Relaxed crystal structures

Cs2HgS (Fm-3m), relaxed in r2SCAN+rVV10:
{"group": "Fm-3m", "cell": {"a": 8.323}, "sites": [["Cs", "8c", 0.25, 0.25, 0.25], ["S", "4a", 0, 0, 0], ["Hg", "4b", 0.5, 0.5, 0.5]]}

CsHgSI (P21/m), relaxed in r2SCAN+rVV10:
{"group": "P2_1/m", "cell": {"a": 6.11, "b": 4.47, "c": 10.497, "beta": 95.23}, "sites": [["Hg", "2e", 0.1929, 0.25, 0.0857], ["S", "2e", 0.7425, 0.25, 0.0141], ["I", "2e", 0.2242, 0.25, 0.362], ["Cs", "2e", 0.2956, 0.25, 0.7287]]}

Cs2Hg2S3 (Amm2), relaxed in r2SCAN:
{"group": "Amm2", "cell": {"a": 4.906, "b": 14.873, "c": 7.683}, "sites": [["Hg", "4d", 0, 0.1137, 0.5], ["S", "2a", 0, 0, 0.282], ["S", "4d", 0, 0.2081, 0.7356], ["Cs", "4e", 0.5, 0.1489, 0.0445]]}

Cs2Hg2TeS2 (Amm2), relaxed in r2SCAN+rVV10:
{"group": "Amm2", "cell": {"a": 4.996, "b": 15.342, "c": 7.781}, "sites": [["Hg", "4d", 0, 0.1233, 0.5], ["Te", "2a", 0, 0, 0.2621], ["S", "4d", 0, 0.2157, 0.7339], ["Cs", "4e", 0.5, 0.1582, 0.0241]]}

Cs4HgS2 (R-3m), relaxed in r2SCAN+rVV10:
{"group": "R-3m", "cell": {"a": 5.812, "c": 28.298}, "sites": [["Hg", "3a", 0, 0, 0], ["Cs", "6c", 0, 0, 0.1274], ["S", "6c", 0, 0, 0.2502], ["Cs", "6c", 0, 0, 0.3787]]}

CsHgS (Cmmm), relaxed in r2SCAN:
{"group": "Cmmm", "cell": {"a": 5.613, "b": 20.862, "c": 4.55}, "sites": [["Cs", "4i", 0, 0.1846, 0], ["Hg", "4j", 0, 0.4374, 0.5], ["S", "4j", 0, 0.3259, 0.5]]}

Cs2HgS2 (Cmmm), relaxed in r2SCAN+rVV10:
{"group": "Cmmm", "cell": {"a": 5.539, "b": 15.315, "c": 4.501}, "sites": [["Hg", "2a", 0, 0, 0], ["S", "4i", 0, 0.1505, 0], ["Cs", "4j", 0, 0.3378, 0.5]]}

Cs2HgS2 (C2/m), relaxed in r2SCAN+rVV10:
{"group": "C2/m", "cell": {"a": 15.184, "b": 5.676, "c": 4.38, "beta": 103.28}, "sites": [["Cs", "4i", 0.3379, 0, 0.5607], ["Hg", "2a", 0, 0, 0], ["S", "4i", 0.1434, 0, 0.9048]]}

Cs2Rb2HgS2 (R-3m), relaxed in r2SCAN+rVV10:
{"group": "R-3m", "cell": {"a": 5.633, "c": 28.121}, "sites": [["Hg", "3a", 0, 0, 0], ["Cs", "6c", 0, 0, 0.1272], ["S", "6c", 0, 0, 0.2536], ["Rb", "6c", 0, 0, 0.3764]]}

Cs2HgS2 (Pbam), relaxed in r2SCAN+rVV10:
{"group": "Pbam", "cell": {"a": 7.927, "b": 10.107, "c": 4.529}, "sites": [["Cs", "4g", 0.1043, 0.3324, 0], ["Hg", "2b", 0, 0, 0.5], ["S", "4h", 0.2336, 0.5925, 0.5]]}

Cs2HgS2 (C2/m), relaxed in r2SCAN+rVV10:
{"group": "C2/m", "cell": {"a": 16.951, "b": 5.04, "c": 5.01, "beta": 103.35}, "sites": [["Hg", "2a", 0, 0, 0], ["S", "4i", 0.1378, 0, 0.1808], ["Cs", "4i", 0.3451, 0, 0.3119]]}
